Relaxed structures: amorphous Si75Al19Y6 oxynitride with 65% N

A learned potential made each cell by melting and quenching, and DFT then relaxed it at 0 K.

A cell of the glass, with its volume free (Al8N38O20Si31Y2), relaxed in r2SCAN+rVV10:
99
Lattice="10.5398 0 0 0 10.5398 0 0 0 10.5398" pbc="T T T"
Si 5.697 1.378 0.216
Si 9.187 8.731 0.245
N 7.888 9.806 0.543
N 5.166 10.25 0.615
Si 8.4 0.865 0.939
O 1.626 1.613 0.912
Al 3.719 3.968 0.915
N 9.772 5.171 0.987
N 3.938 5.788 1.031
O 7.07 1.724 1.078
N 4.679 2.4 1.131
Y 1.964 7.385 1.086
N 5.833 7.646 1.113
N 2.366 9.554 1.081
Si 8.948 6.631 1.315
Si 6.426 9.205 1.309
N 10.065 7.966 1.574
Si 2.002 0.378 1.929
Si 4.868 6.757 2.165
O 9.21 0.833 2.322
O 1.477 4.479 2.287
Si 10.383 4.698 2.509
O 7.954 6.639 2.582
Si 4.465 2.053 2.771
N 3.366 0.702 3.032
N 3.855 7.858 3.01
N 6.438 9.526 3.003
Al 4.541 9.584 3.084
O 9.828 3.344 3.226
N 3.828 3.576 3.195
O 0.928 0.24 3.294
N 5.607 5.755 3.34
Al 10.223 7.767 3.437
O 1.413 7.867 3.579
Si 9.795 0.202 3.674
Si 2.261 4.062 3.689
N 10.223 5.878 3.775
O 5.61 1.725 3.935
Si 7.137 6.198 3.895
N 9.209 9.209 4.061
Si 4.509 4.824 4.224
Si 2.766 7.237 4.178
Si 7.497 9.159 4.328
N 1.548 2.722 4.448
N 2.911 5.535 4.371
Al 2.179 1.016 4.547
Si 10.397 2.821 4.688
N 7.898 4.844 4.652
O 4.728 9.936 4.901
N 9.607 1.325 4.994
N 7.162 7.572 5.004
Si 5.714 0.734 5.211
Si 9.523 5.276 5.23
N 7.201 10.507 5.534
O 3.138 7.917 5.608
N 5.204 4.337 5.658
Si 6.953 4.158 5.867
N 10.147 3.873 6.013
Si 3.614 9.42 6.04
N 2.506 0.137 6.066
Si 8.36 1.166 6.227
O 9.296 6.521 6.273
O 5.109 1.248 6.643
N 7.268 2.609 6.577
Si 7.717 6.969 6.551
N 6.855 5.512 7.007
O 2.289 3.583 7.24
Si 5.202 5.178 7.234
O 4.493 8.985 7.353
Al 0.586 3.305 7.578
N 8.756 0.489 7.696
Si 5.899 2.254 7.723
Al 2.027 0.066 7.844
N 1.74 8.731 7.866
N 3.786 5.819 7.977
N 7.562 7.853 7.964
O 4.979 3.652 8.06
Al 3.3 7.707 8.096
Y 6.679 9.865 8.084
Si 3.22 4.174 8.389
N 0.828 1.462 8.496
Si 9.881 0.593 8.936
O 8.729 5.384 8.945
Si 0.573 8.191 8.859
N 6.082 1.392 9.112
O 0.264 4.035 9.102
Si 7.608 6.566 9.124
N 3.075 0.462 9.356
O 6.138 5.957 9.447
N 10.149 9.434 9.528
N 0.64 6.722 9.614
Si 10.155 5.328 9.755
N 3.697 8.113 9.834
Si 2.123 1.815 9.85
N 2.86 3.428 9.867
O 9.373 1.353 10.292
Al 4.895 6.806 10.291
Si 3.604 9.733 10.415
N 8.31 7.311 10.473

A cell of the glass, with its volume free (Al8N39O22Si32Y3), relaxed in r2SCAN+rVV10:
104
Lattice="10.6698 0 0 0 10.6698 0 0 0 10.6698" pbc="T T T"
O 3.87 0.435 0.026
O 0.711 7.675 0.002
N 2.531 2.824 0.128
N 6.397 5.631 0.125
Si 4.725 6.234 0.094
Si 2.403 1.079 0.221
N 5.175 3.288 0.181
O 4.728 7.83 0.239
N 6.643 0.515 0.604
N 8.002 3.206 0.626
O 9.302 0.834 0.747
N 10.666 4.611 0.799
Si 6.57 4.126 0.913
Si 7.914 1.557 1.15
Si 3.66 3.617 1.131
N 3.589 5.429 1.224
N 1.505 0.273 1.417
Si 8.394 8.134 1.469
O 8.491 6.529 1.739
Y 1.29 8.669 1.741
Al 4.8 8.716 1.767
N 6.812 8.864 1.763
Si 6.453 10.508 2.334
O 3.318 7.888 2.38
O 9.616 8.862 2.389
Si 0.31 4.763 2.451
N 4.749 10.397 2.519
N 6.612 4.404 2.624
N 3.979 3.018 2.695
Si 3.077 6.284 2.707
N 7.446 1.283 2.829
O 1.378 3.598 2.86
Si 8.168 5.473 2.915
Si 1 0.609 3.011
N 1.31 6.244 3.032
O 10.225 1.353 3.174
N 9.565 4.744 3.453
Al 5.612 2.776 3.599
Si 2.573 2.886 3.694
O 2.097 1.368 3.91
Si 5.873 5.384 3.926
N 4.214 5.871 3.931
N 0.873 9.734 3.93
Si 8.816 1.297 3.997
Si 9.903 9.155 4.025
N 7.225 6.387 4.058
Si 4.678 10.539 4.233
O 6.297 9.919 4.277
O 5.086 1.456 4.67
Si 0.623 6.586 4.714
N 9.762 7.574 4.676
N 8.845 10.333 4.66
O 8.605 2.623 4.859
N 5.597 4.115 5.082
N 3.565 9.803 5.128
N 2.777 3.573 5.223
Si 3.991 4.767 5.284
Si 8.215 7.068 5.291
Si 2.025 9.348 5.329
Al 9.496 4.178 5.352
Si 7.4 9.924 5.515
N 0.503 5.145 5.62
N 1.634 7.647 5.592
O 8.614 5.714 6.131
N 7.438 8.328 6.175
Si 1.84 4.479 6.424
N 6.987 0.454 6.574
N 3.284 5.47 6.645
Y 5.753 2.36 6.704
O 9.437 3.57 7.036
N 1.434 9.627 7.003
O 0.333 1.411 7.244
O 5.034 7.434 7.345
Si 1.235 7.921 7.262
Si 6.563 7.981 7.681
Al 9.159 6.095 7.815
Si 3.809 6.524 7.838
Si 10.53 2.848 7.914
N 1.305 3.851 7.976
Si 0.983 0.158 8.084
N 4.11 3.004 8.123
N 10.539 7.296 8.102
Si 6.947 0.165 8.197
N 7.476 6.749 8.312
O 2.445 7.334 8.286
O 6.483 4.201 8.569
O 5.928 1.319 8.74
N 6.452 9.318 8.727
Al 2.527 2.775 8.893
O 8.287 0.537 9.029
O 2.035 1.032 9.112
Si 4.936 4.017 9.105
Si 7.339 5.472 9.328
N 4.165 5.592 9.266
N 10.662 10.218 9.299
N 9.01 5.048 9.411
N 10.102 2.47 9.539
Al 10.159 8.465 9.588
Si 9.661 0.813 9.821
Y 1.035 5.773 9.779
Al 5.277 1.355 10.354
Al 7.089 9.436 10.447
Si 9.494 3.816 10.513
N 8.648 8.54 10.559

A cell of the glass, with its volume free (Al8N38O20Si31Y2), relaxed in r2SCAN+rVV10:
99
Lattice="10.5287 0 0 0 10.5287 0 0 0 10.5287" pbc="T T T"
O 1.358 8.808 0.08
Si 7.534 9.583 0.062
N 5.314 5.243 0.213
Si 10.394 8.141 0.372
N 6.945 2.555 0.496
N 0.016 2.384 0.619
O 2.87 6.267 0.733
N 9.131 9.285 0.73
Si 6.59 4.24 0.884
N 8.346 4.687 0.895
Al 8.826 2.723 1.038
Si 1.324 5.695 1.006
Si 4.42 6.479 1.093
N 2.691 1.636 1.229
N 6.409 10.156 1.324
O 0.305 6.959 1.45
N 5.083 7.753 1.724
Si 6.785 1.246 1.813
Si 1.026 1.794 1.846
Si 9.473 10.366 1.997
O 0.531 0.229 2.072
N 8.471 1.268 2.218
N 1.539 4.636 2.311
O 7.85 6.886 2.392
Si 8.048 5.315 2.517
Si 5.499 9.147 2.478
Al 3.813 1.251 2.584
N 6.462 4.507 2.601
N 5.535 1.881 2.757
O 4.142 10.042 2.957
N 0.503 2.449 3.359
N 9.365 9.45 3.4
Si 0.298 4.111 3.487
Si 5.643 3.371 3.599
O 3.41 6.214 3.623
Al 8.015 8.155 3.561
N 9.077 4.523 3.689
Si 2.673 4.748 3.672
N 3.936 3.58 4.018
O 1.362 7.865 3.955
N 6.446 9.045 3.954
O 2.795 1.048 4.162
Si 10.417 8.448 4.309
Y 9.845 1.003 4.6
N 9.234 7.311 4.633
N 1.246 4.871 4.698
Si 2.721 7.288 4.662
Si 3.567 10.165 4.715
O 3.705 8.551 4.856
N 6.72 3.165 4.983
Si 8.171 4.14 5.141
Al 3.724 2.186 5.274
Si 6.294 10.013 5.34
N 4.884 0.492 5.431
O 0.274 9.605 5.43
O 7.632 0.521 5.457
Si 7.346 2.013 6.144
N 8.932 2.888 6.122
N 7.734 5.499 6.096
N 2.58 6.566 6.194
Si 8.924 6.787 6.158
Si 1.188 5.526 6.283
O 2.626 10.246 6.322
N 0.394 1.267 6.695
Si 1.009 10.262 6.739
O 6.07 9.215 6.808
N 10.455 6.494 6.893
N 3.695 2.743 7.008
Si 10.404 2.773 7.18
N 1.141 4.03 7.15
N 8.507 8.011 7.269
N 6.433 1.661 7.532
Si 6.971 5.332 7.646
Al 3.647 6.827 7.624
Y 4.406 10.434 7.708
Si 5.113 2.679 7.92
Si 2.593 3.745 7.977
N 5.673 6.576 7.975
Si 10.062 7.812 8.01
Al 6.858 8.116 7.999
N 0.736 9.134 8.01
N 5.953 4.084 8.293
N 3.392 5.197 8.499
O 3.324 8.353 8.554
O 9.912 2.968 8.732
O 8.13 5.375 8.73
Si 4.978 5.272 9.044
Si 1.993 9.16 9.182
O 2.69 0.128 9.315
N 2.125 2.793 9.323
N 4.704 1.723 9.378
Al 6.639 1.614 9.453
N 9.833 7.324 9.584
O 7.766 0.36 9.662
O 6.795 8.498 9.678
Si 0.574 3.304 9.869
Al 9.323 5.6 9.962
Si 3.08 1.614 10.081
N 0.52 4.952 10.231

A cell of the glass, with its volume free (Al7N38O20Si31Y3), relaxed in r2SCAN+rVV10:
99
Lattice="10.4006 0 0 0 10.4006 0 0 0 10.4006" pbc="T T T"
Y 8.577 3.745 0.17
Si 9.058 9.528 0.189
O 7.504 9.156 0.308
N 4.856 4.057 0.375
Si 5.83 5.504 0.407
Si 3.035 10.1 0.45
Si 3.465 6.998 0.604
N 2.622 8.495 0.702
N 5.176 7.038 0.766
O 2.075 3.56 1.104
O 5.991 1.912 1.34
Al 0.896 8.622 1.311
Al 6.444 8.294 1.441
Al 5.234 0.41 1.624
N 6.804 4.734 1.644
N 9.904 9.865 1.629
N 3.423 0.71 1.774
Si 5.564 3.391 1.902
O 2.884 6.086 1.858
O 8.906 2.87 2.108
O 7.874 7.341 2.108
N 0.708 7.386 2.641
N 5.775 9.439 2.699
Si 2.462 3.585 2.792
Si 7.495 5.784 2.769
N 4.169 3.767 2.958
Si 9.421 7.366 3.007
Si 1.906 6.253 3.128
N 9.112 5.695 3.185
Si 2.679 0.715 3.314
Si 9.953 10.159 3.322
N 1.306 4.678 3.443
O 2.038 2.207 3.542
Si 8.338 2.538 3.548
N 1.343 10.07 3.605
N 6.527 2.88 3.689
N 6.337 6.003 3.919
N 8.895 0.918 4.059
N 9.458 8.637 4.147
Al 5.283 4.45 4.233
Si 10.114 4.809 4.238
Si 5.415 9.731 4.333
N 4.104 0.628 4.41
Al 1.23 8.393 4.394
N 2.578 7.011 4.481
Si 5.506 1.834 4.689
N 9.101 3.525 4.787
N 6.444 0.486 5.142
Si 6.03 6.835 5.331
N 5.301 8.387 5.424
Si 8.081 0.593 5.542
N 10.347 5.949 5.468
N 4.859 2.957 5.79
N 4.836 5.621 5.812
Si 3.215 6.326 5.902
O 0.957 8.708 6.111
Y 9.266 7.764 6.341
Si 8.645 3.431 6.458
O 7.228 6.811 6.46
Y 3.2 1.51 6.706
Si 5.5 4.215 6.727
O 7.153 4.199 6.689
O 8.344 9.797 6.7
N 8.375 1.768 6.821
N 2.359 5.08 6.795
Si 0.634 5.387 6.871
N 3.243 7.608 7.078
Si 4.662 8.596 7.086
N 10.045 4.043 7.368
Si 1.672 8.111 7.453
N 4.291 10.171 7.519
N 1.081 1.468 7.581
N 0.622 6.811 7.928
Si 8.22 0.519 8.032
N 4.748 4.413 8.206
O 5.657 7.95 8.185
Si 0.516 2.891 8.326
Al 6.972 6.854 8.29
Si 3.106 4.897 8.381
O 1.448 9.255 8.52
O 8.66 7.178 8.581
O 6.729 0.366 8.652
Si 0.806 0.331 8.827
Si 5.112 0.396 8.847
N 1.974 3.675 9.032
N 9.445 0.014 9.142
N 4.339 1.916 9.097
O 6.96 2.995 9.268
Si 5.388 3.252 9.375
Si 10.051 6.778 9.366
O 10.068 2.558 9.635
O 6.886 5.682 9.579
N 2.81 5.906 9.776
N 1.87 0.694 10.127
Al 2.772 2.311 10.208
N 10.378 5.418 10.331
O 4.73 10.04 10.327
Si 1.559 4.81 10.369
O 10.128 8.123 10.361

A cell of the glass, with its volume free (Al8N38O20Si31Y2), relaxed in r2SCAN+rVV10:
99
Lattice="10.2791 0 0 0 10.2791 0 0 0 10.2791" pbc="T T T"
N 9.086 7.305 0.048
N 2.494 3.478 0.085
Si 8.306 4.208 0.106
O 7.334 2.895 0.204
N 4.404 5.83 0.211
Si 0.43 6.787 0.525
N 9.087 0.743 0.739
Si 0.98 3.803 0.793
N 1.486 0.046 0.978
Si 3.959 4.246 1.022
N 6.4 7.764 0.965
Si 2.033 8.68 1.152
O 0.65 5.352 1.305
Si 7.833 6.962 1.302
N 7.811 5.176 1.415
O 3.556 8.391 1.519
Al 4.841 7.122 1.653
N 0.76 7.854 1.902
O 0.896 2.722 2.067
N 5.277 4.201 2.315
Si 1.265 1.121 2.375
N 2.965 4.777 2.368
Al 8.733 1.049 2.53
Si 6.952 4.124 2.629
N 8.398 7.593 2.807
N 7.612 2.519 2.879
O 5.108 1.422 3.008
O 2.643 1.077 3.133
Si 10.052 7.61 3.279
N 0.013 0.641 3.396
N 7.47 10.238 3.361
Si 4.254 5.062 3.464
N 4.836 6.721 3.462
Si 6.597 1.386 3.646
Y 1.355 4.625 3.775
Si 3.957 0.821 3.966
Si 7.794 8.733 3.985
O 4.397 9.533 4.116
N 7.107 4.815 4.195
N 0.342 6.46 4.309
O 9.803 3.602 4.451
Si 4.835 8.035 4.558
N 9.407 8.647 4.827
O 1.628 9.267 4.803
Si 0.192 10.098 4.847
Si 8.362 4.129 5.071
N 3.56 4.724 5.186
N 6.59 8.075 5.156
O 6.307 1.529 5.255
O 1.548 3.017 5.402
N 3.809 1.669 5.478
Al 6.854 6.153 5.455
N 3.67 7.598 5.734
Si 9.851 7.015 5.762
Si 10.205 2.68 5.89
Si 3.078 3.15 5.991
N 8.685 5.626 6.007
N 8.393 2.76 6.079
Si 2.228 8.433 6.069
N 0.223 0.889 6.217
Si 5.186 1.254 6.415
Si 3.977 6.03 6.405
O 7.838 0.086 6.612
N 1.049 7.305 6.663
N 5.611 5.845 6.757
Al 6.719 9.096 6.864
N 5.144 9.962 7.039
Si 7.676 1.635 7.109
O 0.048 3.711 7.301
N 2.235 9.547 7.383
O 9.006 7.348 7.508
N 3.23 3.266 7.648
Si 0.819 0.165 7.673
N 5.96 2.179 7.718
Al 9.214 5.363 7.78
N 3.133 6.238 7.982
Si 1.512 6.74 8.178
Al 3.811 9.735 8.179
Y 5.648 4.541 8.495
N 8.532 1.659 8.552
O 7.273 8.639 8.633
Al 9.987 2.679 8.666
O 0.369 5.798 8.809
N 10.102 9.506 8.833
N 1.105 1.447 8.89
O 7.897 4.872 8.885
Si 8.9 8.25 8.864
Si 2.643 2.457 8.98
O 3.753 1.06 9.155
Si 5.312 1.713 9.349
O 4.425 8.397 9.263
Si 3.592 6.909 9.498
N 1.878 7.486 9.9
Al 6.105 8.98 9.978
Si 0.194 0.304 10.142
N 6.296 0.55 10.072
Si 7.828 1.368 10.052
O 4.885 3.119 10.091
N 9.861 3.596 10.182

A cell of the glass, with its volume free (Al8N37O21Si30Y3), relaxed in r2SCAN+rVV10:
99
Lattice="10.5883 0 0 0 10.5883 0 0 0 10.5883" pbc="T T T"
N 9.584 4.578 0.225
N 6.565 9.478 0.326
N 3.665 1.963 0.423
Si 2.474 4.775 0.568
Si 8.283 9.154 0.6
N 8.649 0.295 0.864
N 1.392 3.477 0.94
O 1.675 6.172 0.935
Si 5.184 8.469 0.947
N 1.621 8.747 1.234
Si 2.163 2 1.308
Y 9.734 6.555 1.313
N 1.02 0.784 1.37
Si 10.372 3.732 1.473
N 3.836 4.724 1.681
Si 9.941 0.904 1.841
Si 4.354 3.018 1.84
N 5.644 6.975 1.765
Y 6.218 0.562 2.04
N 9.433 2.448 2.048
N 4.574 9.633 2.009
N 8.238 8.296 2.138
Si 1.791 7.319 2.176
N 5.914 2.716 2.252
Si 1.19 9.953 2.338
O 7.888 5.714 2.517
Si 7.082 7.094 2.642
Si 4.384 6.052 2.728
N 3.041 2.245 2.765
O 10.289 4.668 2.846
N 3.3 7.359 2.949
Y 7.734 3.615 3.027
N 10.167 10.202 2.965
N 0.513 7.124 3.21
Si 3.716 9.039 3.334
Si 8.854 9.266 3.416
N 2.255 9.898 3.693
N 7.44 10.195 3.817
Al 0.518 5.57 4.144
N 6.714 7.461 4.241
Si 2.499 2.568 4.308
N 4.645 5.468 4.441
Si 6.362 9.053 4.625
N 4.7 9.368 4.685
N 1.804 4.231 4.788
O 9.184 8.558 4.823
O 7.473 2.093 4.859
N 1.345 1.548 5.107
O 3.879 2.877 5.154
Si 1.704 10.441 5.222
O 7.259 4.583 5.333
Al 6.25 6.022 5.25
Si 3.547 4.491 5.396
Al 7.795 0.465 5.472
O 9.454 3.514 5.804
O 10.262 6.34 5.777
Al 0.549 3.069 5.917
Si 10.231 8.064 5.924
Si 7.863 3.213 5.99
N 0.942 9.144 6.127
N 6.764 9.583 6.25
Al 4.472 9.575 6.439
O 9.176 0.84 6.469
O 2.846 10.421 6.629
O 7.183 6.723 6.705
N 3.511 4.667 7.094
Al 8.904 6.037 7.058
Si 7.455 8.305 7.234
O 7.094 2.652 7.309
N 9.218 7.977 7.406
O 0.937 3.608 7.516
O 4.103 8.245 7.454
Si 1.628 9.737 7.748
Si 9.528 0.815 8.051
Si 2.391 3.712 8.127
O 8.746 4.783 8.219
O 2.977 2.196 8.347
N 0.205 10.384 8.398
Si 4.344 4.921 8.569
N 6.459 8.555 8.577
O 5.283 6.194 8.676
Si 6.351 2.485 8.782
Si 4.948 7.769 8.753
O 1.504 8.354 8.768
N 8.059 0.216 8.887
O 5.287 3.661 8.894
Al 10.2 8.693 8.908
N 5.443 0.93 8.99
N 9.718 2.178 9.132
Si 6.539 10.126 9.266
O 2.84 10.43 9.28
Si 3.736 1.261 9.444
Si 8.97 3.76 9.484
N 2.888 4.7 9.491
N 7.476 2.788 10.026
Si 8.483 1.394 10.114
N 4.18 8.152 10.199
Al 2.511 8.895 10.219
N 9.315 8.189 10.341
